Relaxed point defects in TbCuS2 (P21/c)

Each is one defect in a periodic cell, named by the atoms that it adds and removes. Nearby atoms may have rearranged, and its site needn't be the most stable one. Unless it was free, the lattice is the bulk crystal's, which may come from another functional.

One interstitial H atom (Cu16HS32Tb16, charge +1), relaxed in r2SCAN+rVV10:
65
Lattice="-5.4307 6.9841 -6.678 -5.4307 -6.9841 -6.678 -7.2446 6.9841 6.5992" pbc="T T T"
Cu -11.741 1.138 -10.305
S -8.629 -1.599 -10.02
S -12.072 4.24 -8.589
Tb -9.478 3.149 -8.539
S -10.942 0.779 -8.159
Tb -7.226 -0.33 -8.027
Cu -5.942 -4.524 -7.289
Cu -12.209 2.354 -7.062
Cu -5.858 2.363 -7.02
S -15.412 5.029 -6.753
S -9.103 -1.91 -6.711
S -8.064 1.884 -6.639
S -9.067 5.069 -6.645
Cu -11.314 4.597 -6.352
Tb -9.993 0.326 -5.369
Tb -16.254 7.236 -5.444
Tb -9.991 7.321 -5.387
S -12.565 6.19 -5.279
S -6.22 -0.833 -5.226
S -6.173 6.232 -5.229
S -5.178 -4.359 -4.973
S -11.422 2.689 -4.85
S -5.065 2.688 -4.806
Tb -13.996 3.794 -4.75
Tb -7.746 -3.132 -4.702
Tb -7.613 3.832 -4.65
H -4.352 -3.4 -4.414
Cu -12.667 1.105 -3.756
Cu -12.694 8.103 -3.755
Cu -6.313 1.105 -3.714
S -9.552 -1.583 -3.359
S -8.536 1.557 -3.378
S -9.518 5.409 -3.37
S -14.937 8.581 -3.427
S -8.545 8.554 -3.387
S -3.227 -1.653 -3.342
Cu -11.726 5.892 -3.087
Cu -5.435 -1.141 -3.006
Cu -5.423 5.847 -3.015
Tb -10.416 3.139 -2.093
Tb -10.448 10.108 -2.07
Tb -4.1 3.134 -2.034
S -13.011 4.303 -2.048
S -6.657 4.263 -1.908
S -13.012 11.248 -1.937
S -11.871 0.778 -1.535
S -5.516 0.765 -1.495
S -11.896 7.756 -1.54
Tb -8.072 -0.36 -1.369
Tb -8.091 6.621 -1.358
Tb -1.757 -0.362 -1.322
Cu -6.77 2.348 -0.398
S -8.998 1.899 -0.067
S -9.989 5.038 -0.053
S -9.009 8.867 -0.072
S -2.647 1.916 -0.023
Cu -12.252 4.774 0.047
Cu -5.884 4.587 0.317
Cu -12.218 11.579 0.283
Tb -10.894 7.305 1.246
S -7.118 6.18 1.412
S -5.979 2.688 1.829
Tb -8.512 3.82 1.952
S -9.465 8.51 3.255
Cu -6.341 5.864 3.653

One interstitial H atom (Cu16HS32Tb16, charge -1), loosely relaxed in r2SCAN+rVV10:
65
Lattice="-5.4307 6.9841 -6.678 -5.4307 -6.9841 -6.678 -7.2446 6.9841 6.5992" pbc="T T T"
Cu -11.847 1.031 -10.225
S -8.674 -1.55 -10.035
Tb -9.535 3.123 -8.649
S -12.11 4.299 -8.54
S -10.967 0.734 -8.062
Tb -7.195 -0.356 -8.036
Cu -5.866 -4.623 -7.123
Cu -12.213 2.379 -7.073
Cu -5.874 2.381 -7.039
S -9.05 -1.942 -6.678
S -8.084 1.878 -6.674
S -15.446 5.104 -6.73
S -9.071 5.068 -6.683
Cu -11.291 4.59 -6.333
Tb -9.981 0.307 -5.368
Tb -9.967 7.321 -5.404
Tb -16.375 7.384 -5.409
S -6.164 -0.857 -5.26
S -12.527 6.234 -5.339
S -6.235 6.19 -5.221
S -11.411 2.691 -4.853
S -5.102 2.685 -4.808
Tb -13.981 3.865 -4.758
Tb -7.578 -3.206 -4.666
Tb -7.665 3.812 -4.673
S -5.128 -4.391 -4.425
Cu -12.68 1.12 -3.777
Cu -12.655 8.125 -3.769
Cu -6.346 1.096 -3.722
S -9.517 -1.604 -3.373
S -8.568 1.565 -3.367
S -9.521 5.407 -3.37
S -14.863 8.548 -3.414
S -8.605 8.546 -3.367
S -3.198 -1.59 -3.325
Cu -11.72 5.931 -3.123
Cu -5.428 -1.132 -3.008
Cu -5.448 5.827 -3.006
S -13.059 4.385 -2.197
Tb -10.44 10.144 -2.055
Tb -10.536 3.171 -2.026
Tb -4.076 3.165 -2.033
S -6.665 4.25 -1.912
S -13.004 11.243 -1.945
S -11.886 0.706 -1.591
S -5.515 0.791 -1.51
S -11.876 7.774 -1.53
Tb -8.111 -0.325 -1.364
Tb -8.089 6.636 -1.351
Tb -1.749 -0.352 -1.343
Cu -6.78 2.361 -0.396
H -11.662 3.073 -0.285
S -9.016 1.93 -0.059
S -9.006 8.902 -0.064
S -2.599 1.918 -0.028
S -9.937 5.144 -0.05
Cu -12.153 4.604 0.217
Cu -5.853 4.586 0.29
Cu -12.229 11.589 0.298
Tb -10.89 7.32 1.25
S -7.096 6.163 1.409
S -5.978 2.707 1.815
Tb -8.56 3.826 1.95
S -9.463 8.558 3.24
Cu -6.326 5.856 3.623

One interstitial H atom (Cu16HS32Tb16, atomic moments summing to 0.8 μB), loosely relaxed in r2SCAN+rVV10:
65
Lattice="-5.4307 6.9841 -6.678 -5.4307 -6.9841 -6.678 -7.2446 6.9841 6.5992" pbc="T T T"
Cu -11.835 1.054 -10.287
S -8.654 -1.562 -10.021
Tb -9.531 3.148 -8.673
S -12.106 4.294 -8.562
S -10.964 0.764 -8.118
Tb -7.21 -0.332 -8.022
Cu -5.826 -4.62 -7.093
Cu -12.214 2.383 -7.082
Cu -5.878 2.373 -7.03
S -9.068 -1.927 -6.679
S -8.095 1.898 -6.684
S -15.435 5.081 -6.725
S -9.08 5.068 -6.685
Cu -11.306 4.598 -6.342
Tb -9.992 0.326 -5.381
Tb -16.342 7.335 -5.412
Tb -9.984 7.32 -5.404
S -6.16 -0.852 -5.264
S -12.544 6.214 -5.292
S -6.22 6.193 -5.225
S -11.422 2.697 -4.852
S -5.089 2.686 -4.807
Tb -7.653 -3.174 -4.653
Tb -13.989 3.841 -4.74
Tb -7.655 3.819 -4.678
S -5.155 -4.349 -4.57
Cu -12.678 1.111 -3.771
Cu -12.661 8.119 -3.755
Cu -6.335 1.107 -3.715
S -9.534 -1.585 -3.365
S -8.555 1.556 -3.38
S -9.522 5.418 -3.375
S -14.882 8.558 -3.421
S -8.602 8.55 -3.375
S -3.198 -1.586 -3.337
Cu -11.735 5.9 -3.076
Cu -5.427 -1.125 -3.012
Cu -5.439 5.834 -3.012
Tb -10.469 3.159 -2.077
S -13.049 4.352 -2.069
Tb -10.449 10.139 -2.054
Tb -4.089 3.162 -2.029
S -6.667 4.263 -1.909
S -13.011 11.246 -1.942
S -11.873 0.714 -1.579
S -5.52 0.786 -1.502
S -11.881 7.771 -1.527
Tb -8.104 -0.334 -1.357
Tb -8.088 6.646 -1.361
Tb -1.76 -0.362 -1.339
Cu -6.781 2.365 -0.396
H -11.624 3.053 -0.263
S -9.014 1.921 -0.063
S -9.938 5.122 -0.055
S -9.004 8.904 -0.066
S -2.599 1.924 -0.03
Cu -12.135 4.54 0.266
Cu -5.867 4.596 0.3
Cu -12.224 11.578 0.294
Tb -10.878 7.327 1.248
S -7.108 6.18 1.407
S -5.983 2.705 1.819
Tb -8.549 3.826 1.951
S -9.461 8.556 3.255
Cu -6.339 5.844 3.62
